Relaxed structures: Fm-3m NaCl(100) on Fm-3m Li2O(111)

5 cells of NaCl(100) on 9 of Li2O(111), with [001] along [1-21]; the film is strained by +4.7% and +0.7% in the plane and −0.9% along its normal. The learned potential PET-MAD placed the film on the substrate, for up to three pairs of terminations. DFT then relaxed up to 6 Å on each side of the interface, with the rest of the substrate held and the rest of the film rigid, and the same atoms of each slab alone.

The interface (35 Cl, 126 Li, 35 Na and 63 O atoms), relaxed in r2SCAN+rVV10:
259
Lattice="0 5.5906 0 -14.5248 -2.7953 0 0 0 50.4" pbc="T T F"
Li -14.523 -0.934 7.183
Li -11.295 -0.934 7.183
Li -8.067 -0.934 7.183
Li -12.909 1.861 7.183
Li -9.681 1.861 7.183
Li -6.454 1.861 7.183
Li -3.226 1.861 7.183
Li -4.84 4.657 7.183
Li -1.612 4.657 7.183
O -12.908 -0.001 7.81
O -9.681 -0.001 7.81
O -6.453 -0.001 7.81
O -3.225 -0.001 7.81
O -14.522 2.794 7.81
O -11.295 2.794 7.81
O -8.067 2.794 7.81
O -4.839 2.794 7.81
O -1.611 2.794 7.81
Li -12.907 -1.863 8.469
Li -14.52 0.932 8.469
Li -11.293 0.932 8.469
Li -8.065 0.932 8.469
Li -4.837 0.932 8.469
Li -1.61 0.932 8.469
Li -9.679 3.727 8.469
Li -6.451 3.727 8.469
Li -3.223 3.727 8.469
Li -12.911 -0.002 9.781
Li -9.683 -0.002 9.781
Li -6.455 -0.002 9.781
Li -3.227 -0.002 9.781
Li -11.297 2.793 9.781
Li -8.069 2.793 9.781
Li -4.841 2.793 9.781
Li -1.613 2.793 9.781
Li 0 5.588 9.781
O -12.906 -1.864 10.438
O -14.52 0.931 10.438
O -11.292 0.931 10.438
O -8.065 0.931 10.438
O -4.837 0.931 10.438
O -1.609 0.931 10.438
O -9.678 3.727 10.438
O -6.451 3.726 10.438
O -3.223 3.727 10.438
Li -11.296 -0.934 11.085
Li -8.068 -0.934 11.085
Li -12.91 1.862 11.085
Li -9.682 1.862 11.085
Li -6.454 1.862 11.085
Li -3.227 1.862 11.085
Li 0.001 1.862 11.085
Li -4.84 4.657 11.085
Li -1.613 4.657 11.085
Li -12.911 -1.863 12.39
Li -9.683 -1.864 12.39
Li -11.297 0.932 12.39
Li -8.069 0.932 12.39
Li -4.842 0.932 12.39
Li -1.614 0.932 12.39
Li -6.455 3.727 12.39
Li -3.228 3.727 12.39
Li 0 3.727 12.39
O -11.297 -0.932 13.049
O -8.069 -0.932 13.049
O -4.842 -0.932 13.049
O -12.911 1.863 13.049
O -9.683 1.863 13.049
O -6.455 1.864 13.049
O -3.228 1.863 13.049
O 0 1.864 13.049
O -1.614 4.659 13.049
Li -12.911 0 13.708
Li -9.683 0 13.708
Li -6.455 0 13.708
Li -3.228 0 13.708
Li 0 0 13.708
Li -11.297 2.795 13.708
Li -8.069 2.795 13.708
Li -4.842 2.795 13.708
Li -1.614 2.795 13.708
Li -11.297 -0.932 15.026
Li -8.069 -0.932 15.026
Li -4.842 -0.932 15.026
Li -12.911 1.863 15.026
Li -9.683 1.863 15.026
Li -6.455 1.864 15.026
Li -3.228 1.863 15.026
Li 0 1.864 15.026
Li -1.614 4.659 15.026
O -12.911 0 15.684
O -9.683 0 15.684
O -6.455 0 15.684
O -3.228 0 15.684
O 0 0 15.684
O -11.297 2.795 15.684
O -8.069 2.795 15.684
O -4.842 2.795 15.684
O -1.614 2.795 15.684
Li -12.911 -1.863 16.343
Li -9.683 -1.864 16.343
Li -11.297 0.932 16.343
Li -8.069 0.932 16.343
Li -4.842 0.932 16.343
Li -1.614 0.932 16.343
Li -6.455 3.727 16.343
Li -3.228 3.727 16.343
Li 0 3.727 16.343
Li -12.911 0 17.661
Li -9.683 0 17.661
Li -6.455 0 17.661
Li -3.228 0 17.661
Li 0 0 17.661
Li -11.297 2.795 17.661
Li -8.069 2.795 17.661
Li -4.842 2.795 17.661
Li -1.614 2.795 17.661
O -12.911 -1.863 18.32
O -9.683 -1.864 18.32
O -11.297 0.932 18.32
O -8.069 0.932 18.32
O -4.842 0.932 18.32
O -1.614 0.932 18.32
O -6.455 3.727 18.32
O -3.228 3.727 18.32
O 0 3.727 18.32
Li -11.297 -0.932 18.979
Li -8.069 -0.932 18.979
Li -4.842 -0.932 18.979
Li -12.911 1.863 18.979
Li -9.683 1.863 18.979
Li -6.455 1.864 18.979
Li -3.228 1.863 18.979
Li 0 1.864 18.979
Li -1.614 4.659 18.979
Li -12.91 -1.862 20.291
Li -9.685 -1.86 20.292
Li -11.296 0.931 20.292
Li -8.072 0.923 20.291
Li -4.841 0.935 20.293
Li -1.616 0.931 20.291
Li -6.453 3.721 20.291
Li -3.229 3.728 20.292
Li 0.001 3.717 20.291
O -14.522 -0.928 20.915
O -8.079 -0.929 20.921
O -12.89 1.862 20.946
O -6.442 1.865 20.927
O -1.633 4.659 20.937
O -11.293 -0.944 20.974
O -9.703 1.859 20.958
O -3.239 1.853 20.972
O -4.825 4.651 20.966
Li -12.893 -0.002 21.61
Li -9.699 0.001 21.618
Li -6.443 -0.011 21.589
Li -3.233 0.005 21.609
Li -14.523 2.78 21.574
Li -11.295 2.8 21.605
Li -8.079 2.781 21.581
Li -4.831 2.799 21.617
Li -1.631 2.79 21.601
Li -14.52 -0.932 22.85
Li -8.089 -0.934 22.866
Li -12.877 1.864 22.936
Li -6.431 1.862 22.884
Li -1.646 4.659 22.913
Li -11.29 -0.96 23.004
Li -3.248 1.843 22.997
Li -9.718 1.86 22.964
Li -4.811 4.65 22.981
O -6.474 -0.002 23.498
O -0.004 0.005 23.46
O -8.057 2.796 23.477
O -1.589 2.791 23.537
O -12.941 -0.008 23.576
O -9.653 -0.014 23.631
O -3.207 -0.012 23.734
O -4.873 2.784 23.68
O -11.308 2.782 23.757
Li -8.027 0.978 24.094
Li -6.521 3.766 24.12
Li -0.012 3.781 24.077
Li -13.015 -1.863 24.224
Li -1.522 0.954 24.174
Li -11.318 0.835 24.343
Li -4.925 0.871 24.314
Li -3.179 3.64 24.336
Li -9.584 3.69 24.285
Na -2.842 0.036 26.627
Na -11.454 2.833 26.598
Cl -14.376 -2.755 26.7
Cl -11.495 0.049 26.746
Cl -5.668 0.054 26.713
Na -5.563 2.829 26.712
Cl -2.754 2.846 26.733
Cl -8.6 2.853 26.71
Na -14.358 0.012 26.821
Na -8.679 0.029 26.775
Cl -2.768 0.04 29.44
Cl -11.486 2.836 29.438
Na -14.386 -2.763 29.467
Cl -14.392 0.034 29.501
Na -11.483 0.04 29.491
Cl -8.576 0.039 29.481
Na -5.664 0.039 29.474
Na -8.591 2.833 29.471
Cl -5.679 2.835 29.459
Na -2.776 2.835 29.484
Cl -14.39 -2.759 32.231
Na -14.39 0.036 32.231
Cl -11.485 0.036 32.231
Na -8.58 0.036 32.231
Cl -5.675 0.036 32.231
Na -2.77 0.036 32.231
Na -11.485 2.831 32.231
Cl -8.58 2.831 32.231
Na -5.675 2.831 32.231
Cl -2.77 2.831 32.231
Na -14.39 -2.759 34.983
Cl -14.39 0.036 34.983
Na -11.485 0.036 34.983
Cl -8.58 0.036 34.983
Na -5.675 0.036 34.983
Cl -2.77 0.036 34.983
Cl -11.485 2.831 34.983
Na -8.58 2.831 34.983
Cl -5.675 2.831 34.983
Na -2.77 2.831 34.983
Cl -14.39 -2.759 37.735
Na -14.39 0.036 37.735
Cl -11.485 0.036 37.735
Na -8.58 0.036 37.735
Cl -5.675 0.036 37.735
Na -2.77 0.036 37.735
Na -11.485 2.831 37.735
Cl -8.58 2.831 37.735
Na -5.675 2.831 37.735
Cl -2.77 2.831 37.735
Na -14.375 -2.752 40.508
Cl -14.39 0.037 40.478
Na -11.47 0.043 40.508
Cl -8.58 0.036 40.478
Na -5.66 0.043 40.508
Cl -2.771 0.036 40.478
Cl -11.485 2.832 40.478
Na -8.565 2.838 40.508
Cl -5.676 2.832 40.478
Na -2.755 2.838 40.508
Na -14.384 0.038 43.191
Na -8.574 0.038 43.191
Na -2.764 0.038 43.191
Na -11.479 2.833 43.191
Na -5.669 2.833 43.191
Cl -14.385 -2.759 43.292
Cl -11.48 0.036 43.292
Cl -5.67 0.036 43.292
Cl -8.575 2.831 43.292
Cl -2.765 2.831 43.292

The strained slab of Fm-3m NaCl(100) alone (35 Cl and 35 Na atoms), relaxed in r2SCAN+rVV10:
70
Lattice="0 5.5906 0 -14.5248 -2.7953 0 0 0 30.24" pbc="T T F"
Cl -11.485 0.014 6.814
Cl -5.671 0.009 6.815
Cl -14.39 2.808 6.813
Cl -8.576 2.807 6.811
Cl -2.772 2.805 6.811
Na -14.385 0.017 6.912
Na -8.577 0.013 6.918
Na -2.774 0.008 6.913
Na -11.485 2.81 6.914
Na -5.674 2.807 6.916
Cl -14.392 0.014 9.625
Na -11.489 0.014 9.593
Cl -8.582 0.011 9.625
Na -5.671 0.013 9.592
Cl -2.762 0.009 9.623
Na -14.402 2.814 9.59
Cl -11.484 2.81 9.624
Na -8.584 2.808 9.588
Cl -5.678 2.802 9.626
Na -2.767 2.805 9.588
Na -14.396 0.012 12.367
Cl -11.491 0.012 12.367
Na -8.586 0.012 12.367
Cl -5.681 0.012 12.367
Na -2.776 0.012 12.367
Cl -14.396 2.807 12.367
Na -11.491 2.807 12.367
Cl -8.586 2.807 12.367
Na -5.681 2.807 12.367
Cl -2.776 2.807 12.367
Cl -14.396 0.012 15.12
Na -11.491 0.012 15.12
Cl -8.586 0.012 15.12
Na -5.681 0.012 15.12
Cl -2.776 0.012 15.12
Na -14.396 2.807 15.12
Cl -11.491 2.807 15.12
Na -8.586 2.807 15.12
Cl -5.681 2.807 15.12
Na -2.776 2.807 15.12
Na -14.396 0.012 17.872
Cl -11.491 0.012 17.872
Na -8.586 0.012 17.872
Cl -5.681 0.012 17.872
Na -2.776 0.012 17.872
Cl -14.396 2.807 17.872
Na -11.491 2.807 17.872
Cl -8.586 2.807 17.872
Na -5.681 2.807 17.872
Cl -2.776 2.807 17.872
Cl -14.397 0.012 20.614
Na -11.476 0.018 20.645
Cl -8.587 0.012 20.614
Na -5.666 0.018 20.645
Cl -2.777 0.012 20.614
Na -14.381 2.814 20.645
Cl -11.492 2.807 20.614
Na -8.571 2.814 20.645
Cl -5.682 2.807 20.614
Na -2.761 2.814 20.645
Na -14.39 0.014 23.328
Na -8.58 0.013 23.328
Na -2.77 0.014 23.328
Na -11.485 2.809 23.328
Na -5.675 2.809 23.328
Cl -11.486 0.011 23.429
Cl -5.677 0.012 23.429
Cl -14.391 2.807 23.429
Cl -8.582 2.807 23.429
Cl -2.772 2.807 23.429
